Relaxed structures from a DFT study of an adlayer of SiH3 on Mo(110)

They can include metastable forms and reference structures, such as a clean host or a free molecule. Learned potentials proposed many of the starting structures, and made any amorphous part.

A slab (H12Mo64Si4), relaxed in rev-vdW-DF2 with the first 32 atoms held:
80
Lattice="10.9074 0 0 -3.6358 10.2836 0 0 0 22.5" pbc="T T F"
Mo 0 0 6
Mo 2.727 0 6
Mo 5.454 0 6
Mo 8.181 0 6
Mo -0.909 2.571 6
Mo 1.818 2.571 6
Mo 4.545 2.571 6
Mo 7.272 2.571 6
Mo -1.818 5.142 6
Mo 0.909 5.142 6
Mo 3.636 5.142 6
Mo 6.363 5.142 6
Mo -2.727 7.713 6
Mo 0 7.713 6
Mo 2.727 7.713 6
Mo 5.454 7.713 6
Mo 0.909 1.285 8.226
Mo 3.636 1.285 8.226
Mo 6.363 1.285 8.226
Mo 9.089 1.285 8.226
Mo 0 3.856 8.226
Mo 2.727 3.856 8.226
Mo 5.454 3.856 8.226
Mo 8.181 3.856 8.226
Mo -0.909 6.427 8.226
Mo 1.818 6.427 8.226
Mo 4.545 6.427 8.226
Mo 7.272 6.427 8.226
Mo -1.818 8.998 8.226
Mo 0.909 8.998 8.226
Mo 3.636 8.998 8.226
Mo 6.363 8.998 8.226
Mo 9.094 5.117 10.437
Mo 3.638 5.172 10.447
Mo 0.017 7.722 10.429
Mo 2.712 7.717 10.443
Mo 4.557 10.273 10.449
Mo 7.248 10.271 10.43
Mo 5.464 0.021 10.463
Mo 7.26 2.547 10.451
Mo -0.913 2.586 10.454
Mo 1.812 2.566 10.459
Mo 4.538 2.584 10.47
Mo 0.905 5.142 10.486
Mo 6.37 5.133 10.469
Mo -2.723 7.706 10.48
Mo 5.445 7.7 10.467
Mo -0.919 10.272 10.457
Mo 0.911 1.246 12.607
Mo 6.326 1.315 12.608
Mo 9.084 1.279 12.634
Mo 5.463 3.858 12.61
Mo 8.161 3.86 12.639
Mo -0.92 6.441 12.639
Mo 4.592 6.428 12.617
Mo 7.236 6.466 12.64
Mo -1.841 9.013 12.637
Mo 0.895 8.999 12.642
Mo 3.652 9.001 12.633
Mo 3.689 1.261 12.704
Mo 0.066 3.793 12.742
Mo 2.762 3.885 12.668
Mo 1.9 6.408 12.674
Mo 6.426 8.963 12.662
H 8.655 1.339 14.466
Si 2.155 2.254 14.531
H 2.893 3.776 14.51
H 8.129 3.888 14.488
Si -1.474 4.968 14.537
H 1.831 6.529 14.538
Si 0.353 7.381 14.539
H 0.932 8.954 14.497
H 3.453 9.373 14.466
H 3.681 1.445 14.552
H -0.155 3.881 14.585
Si 5.021 9.951 14.565
H 1.957 2.234 16.014
H -1.548 5.117 16.024
H 0.192 7.378 16.027
H 5.094 9.902 16.059

A slab (H15Mo64Si5), relaxed in rev-vdW-DF2 with the first 32 atoms held:
84
Lattice="10.9074 0 0 -3.6358 10.2836 0 0 0 22.5" pbc="T T F"
Mo 0 0 6
Mo 2.727 0 6
Mo 5.454 0 6
Mo 8.181 0 6
Mo -0.909 2.571 6
Mo 1.818 2.571 6
Mo 4.545 2.571 6
Mo 7.272 2.571 6
Mo -1.818 5.142 6
Mo 0.909 5.142 6
Mo 3.636 5.142 6
Mo 6.363 5.142 6
Mo -2.727 7.713 6
Mo 0 7.713 6
Mo 2.727 7.713 6
Mo 5.454 7.713 6
Mo 0.909 1.285 8.226
Mo 3.636 1.285 8.226
Mo 6.363 1.285 8.226
Mo 9.089 1.285 8.226
Mo 0 3.856 8.226
Mo 2.727 3.856 8.226
Mo 5.454 3.856 8.226
Mo 8.181 3.856 8.226
Mo -0.909 6.427 8.226
Mo 1.818 6.427 8.226
Mo 4.545 6.427 8.226
Mo 7.272 6.427 8.226
Mo -1.818 8.998 8.226
Mo 0.909 8.998 8.226
Mo 3.636 8.998 8.226
Mo 6.363 8.998 8.226
Mo 10.884 0.008 10.419
Mo 7.26 2.546 10.445
Mo -0.909 2.589 10.447
Mo 9.084 5.125 10.44
Mo 3.623 5.154 10.425
Mo 0.018 7.723 10.429
Mo 4.56 10.266 10.45
Mo 5.468 0.021 10.469
Mo 1.812 2.561 10.463
Mo 4.538 2.586 10.473
Mo 0.906 5.14 10.481
Mo 6.357 5.139 10.483
Mo -2.721 7.726 10.483
Mo 2.723 7.704 10.45
Mo 5.461 7.714 10.471
Mo -0.919 10.269 10.463
Mo 0.912 1.238 12.607
Mo 6.33 1.304 12.605
Mo 9.089 1.288 12.615
Mo 5.466 3.835 12.607
Mo 8.17 3.843 12.642
Mo -0.89 6.44 12.634
Mo 4.541 6.413 12.646
Mo -1.826 9.01 12.647
Mo 0.898 8.995 12.647
Mo 3.687 1.266 12.705
Mo 2.752 3.883 12.658
Mo 1.876 6.406 12.68
Mo 7.33 6.379 12.734
Mo 3.613 9.023 12.654
Mo 6.415 8.969 12.701
Mo 0.072 3.784 12.75
H 8.689 1.48 14.409
H 3.689 1.454 14.548
Si 2.158 2.265 14.527
H 2.889 3.794 14.498
H 8.165 3.859 14.486
Si -1.478 4.984 14.531
H 4.574 6.391 14.502
H 1.809 6.524 14.548
Si 0.347 7.397 14.55
H 0.93 8.967 14.502
H 3.479 9.365 14.489
H -0.165 3.893 14.591
H 7.143 6.24 14.57
Si 5.911 7.401 14.592
Si 5.025 10.065 14.555
H 1.969 2.247 16.011
H -1.571 5.154 16.015
H 0.167 7.398 16.035
H 5.86 7.476 16.087
H 5.022 10.108 16.05

A slab (H15Mo64Si5), relaxed in rev-vdW-DF2 with the first 32 atoms held:
84
Lattice="10.9074 0 0 -3.6358 10.2836 0 0 0 22.5" pbc="T T F"
Mo 0 0 6
Mo 2.727 0 6
Mo 5.454 0 6
Mo 8.181 0 6
Mo -0.909 2.571 6
Mo 1.818 2.571 6
Mo 4.545 2.571 6
Mo 7.272 2.571 6
Mo -1.818 5.142 6
Mo 0.909 5.142 6
Mo 3.636 5.142 6
Mo 6.363 5.142 6
Mo -2.727 7.713 6
Mo 0 7.713 6
Mo 2.727 7.713 6
Mo 5.454 7.713 6
Mo 0.909 1.285 8.226
Mo 3.636 1.285 8.226
Mo 6.363 1.285 8.226
Mo 9.089 1.285 8.226
Mo 0 3.856 8.226
Mo 2.727 3.856 8.226
Mo 5.454 3.856 8.226
Mo 8.181 3.856 8.226
Mo -0.909 6.427 8.226
Mo 1.818 6.427 8.226
Mo 4.545 6.427 8.226
Mo 7.272 6.427 8.226
Mo -1.818 8.998 8.226
Mo 0.909 8.998 8.226
Mo 3.636 8.998 8.226
Mo 6.363 8.998 8.226
Mo 2.74 0.006 10.437
Mo 8.201 0.013 10.429
Mo 1.824 2.552 10.442
Mo 6.349 5.142 10.442
Mo 2.715 7.702 10.43
Mo 5.465 7.732 10.448
Mo 8.163 7.708 10.434
Mo -0.88 2.584 10.453
Mo 4.552 2.585 10.454
Mo 7.28 2.583 10.479
Mo 0.904 5.108 10.454
Mo 9.075 5.148 10.474
Mo 3.643 5.155 10.469
Mo -0.006 7.697 10.488
Mo -3.626 10.277 10.481
Mo 1.82 10.282 10.467
Mo 3.651 1.285 12.641
Mo -0.028 3.877 12.612
Mo 2.681 3.856 12.634
Mo 8.21 3.857 12.622
Mo -0.879 6.405 12.634
Mo 7.265 6.4 12.64
Mo -1.817 8.978 12.641
Mo 3.634 8.992 12.613
Mo 0.865 1.341 12.675
Mo 6.323 1.323 12.699
Mo 9.092 1.304 12.652
Mo 5.505 3.824 12.675
Mo 1.788 6.419 12.664
Mo 4.537 6.425 12.651
Mo 0.872 9.036 12.724
Mo 6.313 9.017 12.721
Si 2.33 0.2 14.536
Si 7.826 0.162 14.536
H 1.028 1.3 14.542
H 3.543 1.351 14.491
H 8.955 1.425 14.489
H 5.372 3.699 14.535
H 2.742 3.874 14.502
Si 4.11 4.832 14.549
H 7.246 6.409 14.499
H 1.47 6.549 14.466
Si 2.492 7.955 14.533
Si 7.902 7.957 14.545
H 6.487 1.212 14.561
H 6.436 8.844 14.572
H 1.072 8.934 14.57
H 2.397 0.026 16.02
H 4.069 5.027 16.034
H 2.65 7.89 16.019
H 8.073 7.949 16.032
H 4.285 10.27 16.017

A slab (H15Mo64Si5), relaxed in rev-vdW-DF2 with the first 32 atoms held:
84
Lattice="10.9074 0 0 -3.6358 10.2836 0 0 0 22.5" pbc="T T F"
Mo 0 0 6
Mo 2.727 0 6
Mo 5.454 0 6
Mo 8.181 0 6
Mo -0.909 2.571 6
Mo 1.818 2.571 6
Mo 4.545 2.571 6
Mo 7.272 2.571 6
Mo -1.818 5.142 6
Mo 0.909 5.142 6
Mo 3.636 5.142 6
Mo 6.363 5.142 6
Mo -2.727 7.713 6
Mo 0 7.713 6
Mo 2.727 7.713 6
Mo 5.454 7.713 6
Mo 0.909 1.285 8.226
Mo 3.636 1.285 8.226
Mo 6.363 1.285 8.226
Mo 9.089 1.285 8.226
Mo 0 3.856 8.226
Mo 2.727 3.856 8.226
Mo 5.454 3.856 8.226
Mo 8.181 3.856 8.226
Mo -0.909 6.427 8.226
Mo 1.818 6.427 8.226
Mo 4.545 6.427 8.226
Mo 7.272 6.427 8.226
Mo -1.818 8.998 8.226
Mo 0.909 8.998 8.226
Mo 3.636 8.998 8.226
Mo 6.363 8.998 8.226
Mo 8.19 0.013 10.442
Mo 7.277 2.547 10.441
Mo 1.827 2.581 10.434
Mo 3.632 5.166 10.446
Mo 0.02 7.731 10.445
Mo 2.731 7.69 10.426
Mo 7.26 10.275 10.449
Mo 2.715 0.013 10.46
Mo -0.896 2.59 10.469
Mo 4.548 2.589 10.479
Mo 0.9 5.118 10.455
Mo 6.364 5.127 10.484
Mo -1.814 5.157 10.456
Mo 5.445 7.715 10.454
Mo 8.176 7.718 10.464
Mo 1.813 10.268 10.472
Mo 0.892 1.315 12.64
Mo 8.184 3.817 12.64
Mo 2.716 3.879 12.621
Mo 5.45 3.853 12.631
Mo -0.9 6.409 12.63
Mo 0.907 8.99 12.637
Mo 3.617 8.991 12.643
Mo 3.673 1.225 12.679
Mo 6.301 1.338 12.672
Mo 9.089 1.277 12.689
Mo -0.024 3.868 12.671
Mo 1.785 6.446 12.652
Mo 4.601 6.374 12.666
Mo 7.243 6.463 12.691
Mo -1.736 8.952 12.665
Mo 6.358 9.001 12.683
H 3.591 1.333 14.54
H 6.397 1.373 14.538
H 8.865 1.369 14.53
Si 2.164 2.296 14.529
H 2.971 3.784 14.455
H 7.965 3.916 14.482
Si 8.731 5.418 14.543
H 4.461 6.29 14.521
H 7.269 6.291 14.545
H 1.905 6.407 14.51
Si 3.208 7.46 14.545
H 6.594 8.853 14.513
H -1.829 9.016 14.544
Si -3.148 10.07 14.547
Si 7.636 0.215 14.558
H 7.704 0.049 16.043
H 2.015 2.322 16.018
H 8.902 5.428 16.03
H 3.177 7.616 16.032
H -3.231 10.234 16.032

A slab (H15Mo64Si5), relaxed in rev-vdW-DF2 with the first 32 atoms held:
84
Lattice="10.9074 0 0 -3.6358 10.2836 0 0 0 22.5" pbc="T T F"
Mo 0 0 6
Mo 2.727 0 6
Mo 5.454 0 6
Mo 8.181 0 6
Mo -0.909 2.571 6
Mo 1.818 2.571 6
Mo 4.545 2.571 6
Mo 7.272 2.571 6
Mo -1.818 5.142 6
Mo 0.909 5.142 6
Mo 3.636 5.142 6
Mo 6.363 5.142 6
Mo -2.727 7.713 6
Mo 0 7.713 6
Mo 2.727 7.713 6
Mo 5.454 7.713 6
Mo 0.909 1.285 8.226
Mo 3.636 1.285 8.226
Mo 6.363 1.285 8.226
Mo 9.089 1.285 8.226
Mo 0 3.856 8.226
Mo 2.727 3.856 8.226
Mo 5.454 3.856 8.226
Mo 8.181 3.856 8.226
Mo -0.909 6.427 8.226
Mo 1.818 6.427 8.226
Mo 4.545 6.427 8.226
Mo 7.272 6.427 8.226
Mo -1.818 8.998 8.226
Mo 0.909 8.998 8.226
Mo 3.636 8.998 8.226
Mo 6.363 8.998 8.226
Mo 5.46 0.004 10.441
Mo -0.902 2.586 10.448
Mo 7.275 2.554 10.443
Mo 3.63 5.148 10.418
Mo 9.082 5.131 10.441
Mo 0.016 7.71 10.434
Mo 2.714 7.701 10.447
Mo 7.264 10.28 10.403
Mo 2.732 0.001 10.475
Mo 1.793 2.573 10.472
Mo 4.543 2.573 10.482
Mo 0.896 5.142 10.489
Mo 6.377 5.135 10.468
Mo -2.716 7.711 10.475
Mo 5.443 7.703 10.465
Mo 4.54 10.276 10.458
Mo 0.896 1.256 12.633
Mo 9.111 1.272 12.631
Mo 8.182 3.823 12.631
Mo 4.57 6.455 12.647
Mo -1.828 8.981 12.631
Mo 6.437 9.006 12.643
Mo 0.898 9.059 12.627
Mo 3.588 1.308 12.706
Mo 6.276 1.327 12.652
Mo -0.009 3.799 12.735
Mo 5.43 3.831 12.669
Mo 2.801 3.935 12.677
Mo -0.89 6.429 12.706
Mo 7.284 6.439 12.718
Mo 1.908 6.465 12.705
Mo 3.639 9.023 12.663
H 0.522 5.417 13.565
H 5.869 5.484 13.699
H 2.119 0.293 13.754
H 4.08 3.988 14.014
H 9.024 1.255 14.499
H 6.29 1.495 14.493
Si 1.634 2.739 14.478
H 8.219 3.752 14.489
Si 5.088 8.022 14.534
H 6.536 8.905 14.499
H 0.928 9.117 14.498
Si 7.612 0.369 14.567
Si 8.816 5.315 14.56
H 1.872 6.703 14.572
Si 0.371 7.548 14.562
H 1.833 2.575 15.958
H 0.189 7.51 16.047
H 5.112 7.851 16.023
H 7.607 0.314 16.064
H 8.854 5.349 16.057

A slab (H18Mo64Si6), relaxed in rev-vdW-DF2 with the first 32 atoms held:
88
Lattice="10.9074 0 0 -3.6358 10.2836 0 0 0 22.5" pbc="T T F"
Mo 0 0 6
Mo 2.727 0 6
Mo 5.454 0 6
Mo 8.181 0 6
Mo -0.909 2.571 6
Mo 1.818 2.571 6
Mo 4.545 2.571 6
Mo 7.272 2.571 6
Mo -1.818 5.142 6
Mo 0.909 5.142 6
Mo 3.636 5.142 6
Mo 6.363 5.142 6
Mo -2.727 7.713 6
Mo 0 7.713 6
Mo 2.727 7.713 6
Mo 5.454 7.713 6
Mo 0.909 1.285 8.226
Mo 3.636 1.285 8.226
Mo 6.363 1.285 8.226
Mo 9.089 1.285 8.226
Mo 0 3.856 8.226
Mo 2.727 3.856 8.226
Mo 5.454 3.856 8.226
Mo 8.181 3.856 8.226
Mo -0.909 6.427 8.226
Mo 1.818 6.427 8.226
Mo 4.545 6.427 8.226
Mo 7.272 6.427 8.226
Mo -1.818 8.998 8.226
Mo 0.909 8.998 8.226
Mo 3.636 8.998 8.226
Mo 6.363 8.998 8.226
Mo 2.743 0.008 10.435
Mo 8.197 0.009 10.435
Mo 0.01 7.729 10.448
Mo 2.717 7.704 10.437
Mo 5.464 7.729 10.447
Mo 8.171 7.704 10.438
Mo -0.903 2.584 10.453
Mo 1.813 2.563 10.452
Mo 4.551 2.584 10.453
Mo 7.267 2.562 10.452
Mo 0.906 5.133 10.45
Mo 6.36 5.133 10.45
Mo -1.816 5.153 10.469
Mo 3.638 5.153 10.469
Mo -3.629 10.281 10.472
Mo 1.825 10.281 10.472
Mo 3.653 1.282 12.642
Mo 9.107 1.282 12.641
Mo -1.816 8.989 12.627
Mo 3.637 8.988 12.625
Mo 0.87 1.328 12.691
Mo 6.324 1.328 12.692
Mo 0.029 3.822 12.677
Mo 5.483 3.821 12.677
Mo 2.711 3.86 12.653
Mo 8.165 3.859 12.654
Mo -0.913 6.42 12.657
Mo 1.79 6.412 12.665
Mo 4.54 6.42 12.657
Mo 7.244 6.411 12.665
Mo 0.873 9.015 12.716
Mo 6.326 9.016 12.715
Si 2.359 0.177 14.541
Si 7.813 0.175 14.54
H 3.565 1.338 14.493
H 9.018 1.337 14.492
H -0.103 3.713 14.546
H 5.349 3.712 14.546
H 2.783 3.882 14.525
H 8.236 3.883 14.525
H 1.581 6.527 14.498
H 7.033 6.528 14.498
Si 2.489 7.964 14.545
Si 7.941 7.963 14.545
H 1.045 1.252 14.559
H 6.5 1.25 14.559
Si -1.331 4.861 14.577
Si 4.123 4.861 14.577
H 1.043 8.903 14.568
H 6.498 8.9 14.568
H -2.799 7.929 16.031
H 2.657 7.928 16.031
H -1.197 10.274 16.022
H 4.26 10.27 16.021
H -1.365 5.056 16.063
H 4.088 5.057 16.063

A slab (H18Mo64Si6), relaxed in rev-vdW-DF2 with the first 32 atoms held:
88
Lattice="10.9074 0 0 -3.6358 10.2836 0 0 0 22.5" pbc="T T F"
Mo 0 0 6
Mo 2.727 0 6
Mo 5.454 0 6
Mo 8.181 0 6
Mo -0.909 2.571 6
Mo 1.818 2.571 6
Mo 4.545 2.571 6
Mo 7.272 2.571 6
Mo -1.818 5.142 6
Mo 0.909 5.142 6
Mo 3.636 5.142 6
Mo 6.363 5.142 6
Mo -2.727 7.713 6
Mo 0 7.713 6
Mo 2.727 7.713 6
Mo 5.454 7.713 6
Mo 0.909 1.285 8.226
Mo 3.636 1.285 8.226
Mo 6.363 1.285 8.226
Mo 9.089 1.285 8.226
Mo 0 3.856 8.226
Mo 2.727 3.856 8.226
Mo 5.454 3.856 8.226
Mo 8.181 3.856 8.226
Mo -0.909 6.427 8.226
Mo 1.818 6.427 8.226
Mo 4.545 6.427 8.226
Mo 7.272 6.427 8.226
Mo -1.818 8.998 8.226
Mo 0.909 8.998 8.226
Mo 3.636 8.998 8.226
Mo 6.363 8.998 8.226
Mo -0.003 0.011 10.434
Mo 5.458 0.002 10.437
Mo 7.274 2.563 10.434
Mo 9.084 5.129 10.438
Mo 3.615 5.154 10.434
Mo 0.013 7.726 10.431
Mo 5.439 7.697 10.434
Mo 2.723 0.004 10.46
Mo -0.906 2.568 10.477
Mo 1.816 2.59 10.453
Mo 4.538 2.593 10.466
Mo 0.904 5.145 10.473
Mo 6.354 5.132 10.479
Mo -2.727 7.71 10.47
Mo 2.731 7.712 10.459
Mo 4.549 10.279 10.492
Mo 6.305 1.323 12.592
Mo 5.453 3.845 12.618
Mo 8.146 3.849 12.64
Mo -0.895 6.436 12.625
Mo 4.54 6.413 12.635
Mo 0.926 9 12.639
Mo 6.395 8.976 12.614
Mo 9.03 1.245 12.74
Mo 0.909 1.271 12.672
Mo 3.69 1.258 12.669
Mo 2.737 3.875 12.658
Mo 1.862 6.404 12.682
Mo 7.318 6.399 12.717
Mo -1.758 8.966 12.694
Mo 3.658 9.006 12.705
Mo 0.033 3.865 12.76
H -0.435 2.192 13.652
H 2.964 3.756 14.496
H 8.154 3.857 14.497
Si -1.568 5.051 14.539
H 4.638 6.299 14.48
Si 0.325 7.411 14.543
Si 5.781 7.543 14.533
H 0.94 8.963 14.498
Si -3.285 9.975 14.522
H 8.866 1.048 14.631
H 3.668 1.375 14.55
Si 2.225 2.241 14.554
H -0.168 4.038 14.597
H 1.779 6.535 14.556
H 7.114 6.473 14.569
H -1.894 9.016 14.566
H 3.711 9.162 14.603
Si 7.312 0.528 14.658
H 2.011 2.263 16.033
H -1.652 5.238 16.02
H 0.114 7.413 16.024
H 5.69 7.712 16.016
H -3.44 10.1 16.008
H 7.15 0.615 16.145

A slab (H18Mo64Si6), relaxed in rev-vdW-DF2 with the first 32 atoms held:
88
Lattice="10.9074 0 0 -3.6358 10.2836 0 0 0 22.5" pbc="T T F"
Mo 0 0 6
Mo 2.727 0 6
Mo 5.454 0 6
Mo 8.181 0 6
Mo -0.909 2.571 6
Mo 1.818 2.571 6
Mo 4.545 2.571 6
Mo 7.272 2.571 6
Mo -1.818 5.142 6
Mo 0.909 5.142 6
Mo 3.636 5.142 6
Mo 6.363 5.142 6
Mo -2.727 7.713 6
Mo 0 7.713 6
Mo 2.727 7.713 6
Mo 5.454 7.713 6
Mo 0.909 1.285 8.226
Mo 3.636 1.285 8.226
Mo 6.363 1.285 8.226
Mo 9.089 1.285 8.226
Mo 0 3.856 8.226
Mo 2.727 3.856 8.226
Mo 5.454 3.856 8.226
Mo 8.181 3.856 8.226
Mo -0.909 6.427 8.226
Mo 1.818 6.427 8.226
Mo 4.545 6.427 8.226
Mo 7.272 6.427 8.226
Mo -1.818 8.998 8.226
Mo 0.909 8.998 8.226
Mo 3.636 8.998 8.226
Mo 6.363 8.998 8.226
Mo 2.723 0.009 10.447
Mo -0.907 2.587 10.438
Mo 4.53 2.558 10.446
Mo 0.923 5.138 10.441
Mo 6.354 5.135 10.441
Mo -2.704 7.718 10.432
Mo 4.538 10.278 10.423
Mo 7.256 10.266 10.448
Mo 1.807 2.561 10.465
Mo 7.274 2.567 10.471
Mo -1.818 5.14 10.475
Mo 3.645 5.154 10.454
Mo -0.002 7.714 10.472
Mo 2.728 7.7 10.46
Mo 5.464 7.722 10.482
Mo 1.823 10.276 10.469
Mo 9.097 1.267 12.613
Mo 5.452 3.838 12.635
Mo 2.726 3.877 12.649
Mo 7.286 6.439 12.639
Mo 0.899 1.285 12.672
Mo 3.666 1.273 12.684
Mo 6.297 1.32 12.674
Mo 0.017 3.864 12.668
Mo 8.15 3.867 12.713
Mo -0.846 6.391 12.664
Mo 1.824 6.423 12.665
Mo -1.84 9.023 12.66
Mo 0.86 9.032 12.662
Mo 3.659 9.01 12.685
Mo 6.417 9.022 12.655
Mo 4.519 6.411 12.761
H 4.984 8.094 13.668
Si 7.803 0.348 14.529
H 6.434 1.337 14.549
H 3.737 1.439 14.547
Si 9.692 2.676 14.542
H 2.737 3.813 14.518
H 5.459 3.835 14.487
H -0.176 4.028 14.491
Si 6.158 5.353 14.546
H -0.893 6.543 14.535
H 1.696 6.528 14.518
Si -2.363 7.377 14.549
H -1.713 8.918 14.513
Si 2.242 2.224 14.573
H 8.31 3.718 14.565
H 4.609 6.133 14.587
Si 2.328 8.069 14.572
H 0.897 8.924 14.552
H 7.938 0.234 16.017
H 9.791 2.557 16.03
H 6.341 5.338 16.03
H -2.539 7.361 16.035
H 2.041 2.198 16.057
H 2.543 8.06 16.051

A slab (H18Mo64Si6), relaxed in rev-vdW-DF2 with the first 32 atoms held:
88
Lattice="10.9074 0 0 -3.6358 10.2836 0 0 0 22.5" pbc="T T F"
Mo 0 0 6
Mo 2.727 0 6
Mo 5.454 0 6
Mo 8.181 0 6
Mo -0.909 2.571 6
Mo 1.818 2.571 6
Mo 4.545 2.571 6
Mo 7.272 2.571 6
Mo -1.818 5.142 6
Mo 0.909 5.142 6
Mo 3.636 5.142 6
Mo 6.363 5.142 6
Mo -2.727 7.713 6
Mo 0 7.713 6
Mo 2.727 7.713 6
Mo 5.454 7.713 6
Mo 0.909 1.285 8.226
Mo 3.636 1.285 8.226
Mo 6.363 1.285 8.226
Mo 9.089 1.285 8.226
Mo 0 3.856 8.226
Mo 2.727 3.856 8.226
Mo 5.454 3.856 8.226
Mo 8.181 3.856 8.226
Mo -0.909 6.427 8.226
Mo 1.818 6.427 8.226
Mo 4.545 6.427 8.226
Mo 7.272 6.427 8.226
Mo -1.818 8.998 8.226
Mo 0.909 8.998 8.226
Mo 3.636 8.998 8.226
Mo 6.363 8.998 8.226
Mo 0.006 0.014 10.45
Mo 5.465 0.005 10.447
Mo 1.808 2.567 10.447
Mo 3.631 5.125 10.446
Mo 9.08 5.135 10.438
Mo 0.013 7.725 10.431
Mo 5.468 7.72 10.439
Mo -0.923 10.269 10.439
Mo -0.906 2.583 10.467
Mo 4.534 2.565 10.467
Mo 7.264 2.559 10.455
Mo 6.366 5.149 10.464
Mo 0.92 5.159 10.451
Mo -2.725 7.705 10.471
Mo 2.736 7.709 10.47
Mo 4.541 10.273 10.451
Mo 3.637 1.294 12.622
Mo -0.913 6.426 12.626
Mo 4.542 6.428 12.637
Mo 0.93 9.006 12.647
Mo 6.381 8.999 12.641
Mo 0.966 1.262 12.676
Mo 6.396 1.251 12.674
Mo 9.07 1.292 12.652
Mo 2.712 3.837 12.68
Mo 8.165 3.849 12.652
Mo 0.001 3.856 12.658
Mo 5.463 3.852 12.681
Mo 7.236 6.448 12.732
Mo 1.766 6.455 12.697
Mo -1.855 9.05 12.683
Mo 3.606 9.028 12.692
H 0.852 1.162 14.547
H 6.408 1.349 14.55
H 9.176 1.308 14.525
H 5.552 3.692 14.545
H 8.015 3.927 14.493
H 2.564 3.967 14.524
Si 8.87 5.383 14.545
Si -0.389 7.907 14.54
Si 5.095 7.897 14.547
H 0.819 9.065 14.5
H 6.296 9.059 14.492
Si 4.93 2.142 14.578
Si -0.395 2.289 14.572
Si 3.337 5.466 14.554
H 1.886 6.328 14.564
H 7.414 6.32 14.58
H -1.679 8.997 14.554
H 3.78 8.983 14.559
H -1.868 5.346 16.031
H 3.525 5.442 16.039
H -0.311 7.713 16.021
H 5.173 7.723 16.03
H 4.741 2.124 16.065
H -0.43 2.49 16.057

A slab (H21Mo64Si7), relaxed in rev-vdW-DF2 with the first 32 atoms held:
92
Lattice="10.9074 0 0 -3.6358 10.2836 0 0 0 22.5" pbc="T T F"
Mo 0 0 6
Mo 2.727 0 6
Mo 5.454 0 6
Mo 8.181 0 6
Mo -0.909 2.571 6
Mo 1.818 2.571 6
Mo 4.545 2.571 6
Mo 7.272 2.571 6
Mo -1.818 5.142 6
Mo 0.909 5.142 6
Mo 3.636 5.142 6
Mo 6.363 5.142 6
Mo -2.727 7.713 6
Mo 0 7.713 6
Mo 2.727 7.713 6
Mo 5.454 7.713 6
Mo 0.909 1.285 8.226
Mo 3.636 1.285 8.226
Mo 6.363 1.285 8.226
Mo 9.089 1.285 8.226
Mo 0 3.856 8.226
Mo 2.727 3.856 8.226
Mo 5.454 3.856 8.226
Mo 8.181 3.856 8.226
Mo -0.909 6.427 8.226
Mo 1.818 6.427 8.226
Mo 4.545 6.427 8.226
Mo 7.272 6.427 8.226
Mo -1.818 8.998 8.226
Mo 0.909 8.998 8.226
Mo 3.636 8.998 8.226
Mo 6.363 8.998 8.226
Mo 1.824 2.573 10.441
Mo 4.541 2.566 10.43
Mo 0.914 5.14 10.431
Mo 6.345 5.134 10.434
Mo -2.713 7.727 10.442
Mo 2.717 7.709 10.45
Mo 2.716 0.015 10.473
Mo 10.9 0.002 10.472
Mo -0.884 2.572 10.474
Mo 7.292 2.562 10.477
Mo 9.084 5.138 10.469
Mo 3.643 5.159 10.452
Mo -0.009 7.723 10.472
Mo 5.44 7.707 10.472
Mo 1.835 10.269 10.468
Mo 4.557 10.275 10.457
Mo 0.009 3.876 12.638
Mo 2.746 3.864 12.606
Mo 5.447 3.861 12.646
Mo -0.865 6.384 12.626
Mo 1.806 6.394 12.622
Mo 7.256 6.431 12.64
Mo 3.706 1.256 12.665
Mo 6.296 1.334 12.66
Mo 8.123 3.906 12.683
Mo 4.491 6.448 12.708
Mo 6.37 8.941 12.656
Mo -1.827 8.998 12.709
Mo 0.847 9.016 12.691
Mo 3.639 9.018 12.734
Mo 0.977 1.302 12.783
Mo 9.083 1.309 12.757
H 2.587 4.076 14.429
Si 10.557 0.126 14.545
H 3.822 1.205 14.512
H 6.207 1.401 14.522
H 5.421 3.918 14.505
H -0.087 4.026 14.499
H -0.882 6.438 14.523
H 1.624 6.359 14.471
Si 2.247 7.894 14.542
H -1.649 8.789 14.548
H 6.334 8.837 14.506
H 3.934 9.027 14.521
Si 7.648 0.52 14.591
H 1.109 1.379 14.584
Si 2.582 2.382 14.58
Si 9.555 2.955 14.583
H 8.248 3.985 14.569
Si 6.051 5.462 14.554
H 4.544 6.267 14.566
Si -2.332 7.242 14.561
H 0.846 8.85 14.559
H 10.656 0.179 16.037
H 6.236 5.455 16.04
H -2.518 7.246 16.048
H 2.49 7.914 16.015
H 7.693 0.425 16.086
H 2.494 2.405 16.072
H 9.632 2.783 16.069
